Relaxed structures: AlAs0.1875Sb0.8125/In0.5Al0.5As0.3125Sb0.6875 on In0.3125Ga0.6875Sb(001)

Each layer is strained to the substrate's lattice, and an alloy is one quasirandom cell.

Bulk AlAs0.1875Sb0.8125, strained in its (001) plane (AlAs0.1875Sb0.8125), relaxed in r2SCAN+rVV10:
{"group": "C2", "cell": {"a": 12.48, "b": 12.48, "c": 11.794, "beta": 90.0}, "sites": [["Al", "4c", 0.1137, 0.1248, 0.8755], ["Al", "4c", 0.1188, 0.1189, 0.3674], ["Al", "4c", 0.1193, 0.882, 0.1316], ["Al", "4c", 0.1196, 0.8824, 0.6347], ["Al", "4c", 0.12, 0.3667, 0.1157], ["Al", "4c", 0.1265, 0.3737, 0.6229], ["Al", "4c", 0.1265, 0.6258, 0.8775], ["Al", "4c", 0.1272, 0.6256, 0.3747], ["As", "2a", 0, 0.2449, 0], ["As", "4c", 0.0001, 0.0025, 0.7531], ["Sb", "2a", 0, 0.7544, 0], ["Sb", "2b", 0, 0.2458, 0.5], ["Sb", "2b", 0, 0.7544, 0.5], ["Sb", "4c", 0.0002, 0.4977, 0.2474], ["Sb", "4c", 0.2456, 0.0002, 0.5002], ["Sb", "4c", 0.2465, 0.9995, 0.9989], ["Sb", "4c", 0.2481, 0.2501, 0.2484], ["Sb", "4c", 0.2482, 0.2503, 0.7536]]}

Bulk In0.5Al0.5As0.3125Sb0.6875, strained in its (001) plane (8 Al, 5 As, 8 In and 11 Sb atoms), relaxed in r2SCAN+rVV10:
32
Lattice="8.8247 0 0 0 8.8247 0 0 0 12.2749" pbc="T T T"
Al 0.043 4.43 0.841
Al 4.373 4.441 0.87
In 0.139 8.801 0.889
Al 4.25 8.788 0.955
Sb 6.638 4.509 2.288
Sb 2.191 4.405 2.404
Sb 6.543 8.747 2.377
As 2.282 0.021 2.5
Al 2.141 6.705 3.804
Al 2.222 2.143 3.891
Al 6.716 6.593 3.912
In 6.59 2.254 3.957
As 0.049 6.621 5.175
As 0.134 2.208 5.254
As 4.26 2.313 5.349
Sb 4.388 6.524 5.27
In 0.053 8.808 6.697
In 4.372 0.074 6.77
Al 4.262 4.337 6.818
In 0.131 4.432 6.752
Sb 6.529 4.387 8.249
As 2.301 4.489 8.342
Sb 6.642 0.018 8.352
Sb 2.195 8.736 8.474
In 2.235 2.328 9.906
Al 2.247 6.467 9.87
In 6.59 2.226 10.023
In 6.576 6.592 9.987
Sb 0.126 6.518 11.488
Sb 0.038 2.294 11.602
Sb 4.274 6.621 11.609
Sb 4.369 2.191 11.724

A superlattice of the two layers (38 Al, 14 As, 10 In and 34 Sb atoms), relaxed in r2SCAN:
96
Lattice="8.8247 0 0 0 8.8247 0 0 0 36.1132" pbc="T T T"
Al 0.051 4.404 0.55
Al 0.121 0.007 0.663
Al 4.379 4.271 0.696
Al 4.288 0.11 0.789
Sb 6.66 0.044 2.115
Sb 6.673 4.359 2.126
As 2.16 0.034 2.158
Sb 2.164 4.389 2.172
Al 2.192 6.733 3.522
Al 2.08 2.105 3.628
Al 6.632 6.638 3.589
Al 6.769 2.175 3.726
As 0.046 2.162 5.134
Sb 4.391 2.173 5.069
Sb 0.028 6.645 5.096
Sb 4.385 6.658 5.073
Al 0.027 4.306 6.489
Al 4.396 4.41 6.547
Al 0.098 0.088 6.59
Al 4.305 0.012 6.653
As 2.187 0.02 8.04
Sb 6.63 0.019 8.041
Sb 2.195 4.404 8.056
Sb 6.636 4.4 8.052
Al 2.202 2.101 9.479
Al 2.188 6.737 9.462
Al 6.618 2.185 9.593
Al 6.633 6.648 9.572
Sb 0.035 2.178 11.069
Sb 4.372 2.17 11.057
Sb 0.036 6.665 11.07
Sb 4.374 6.67 11.059
Al 0.02 4.421 12.548
Al 4.386 4.406 12.534
Al 0.103 0.011 12.656
Al 4.3 0.026 12.668
As 2.189 0.037 14.084
Sb 6.625 0.025 14.087
Sb 2.208 4.409 14.078
Sb 6.61 4.406 14.073
Al 2.127 2.123 15.547
Al 2.21 6.741 15.45
Al 6.592 6.642 15.585
Al 6.705 2.201 15.651
As 0.038 2.246 16.956
Sb 0.04 6.587 16.993
Sb 4.378 2.165 17.086
Sb 4.347 6.683 17.077
Al 0.054 4.292 18.399
Al 4.358 4.425 18.531
In 0.088 0.111 18.594
Al 4.279 0.011 18.706
Sb 6.662 4.462 19.922
Sb 2.161 4.378 20.052
Sb 6.544 8.791 20.144
As 2.259 0.054 20.193
Al 2.114 6.698 21.47
Al 2.218 2.156 21.616
Al 6.738 6.562 21.576
In 6.587 2.288 21.715
Sb 4.384 6.51 22.943
As 0.048 6.611 22.893
As 0.14 2.218 23.006
As 4.249 2.322 23.098
In 0.052 8.801 24.442
In 4.371 0.053 24.498
In 0.132 4.439 24.511
Al 4.257 4.351 24.56
Sb 6.521 4.392 26.012
Sb 6.636 0.011 26.114
As 2.306 4.493 26.108
Sb 2.199 8.728 26.238
In 2.241 2.332 27.691
Al 2.251 6.458 27.657
In 6.587 2.226 27.801
In 6.575 6.589 27.774
Sb 0.13 6.492 29.287
Sb 0.038 2.31 29.404
Sb 4.274 6.603 29.417
Sb 4.372 2.196 29.536
In 0.156 8.791 30.941
Al 0.037 4.43 30.97
Al 4.387 4.439 30.996
Al 4.242 8.777 31.038
Sb 6.56 8.712 32.417
Sb 2.199 4.399 32.546
Sb 6.64 4.508 32.472
As 2.272 0.001 32.595
Al 2.216 2.109 34.02
Al 2.137 6.709 33.962
In 6.616 2.164 34.053
Al 6.732 6.647 34.069
As 0.13 2.162 35.43
As 0.057 6.66 35.393
As 4.291 2.162 35.46
Sb 4.395 6.634 35.464
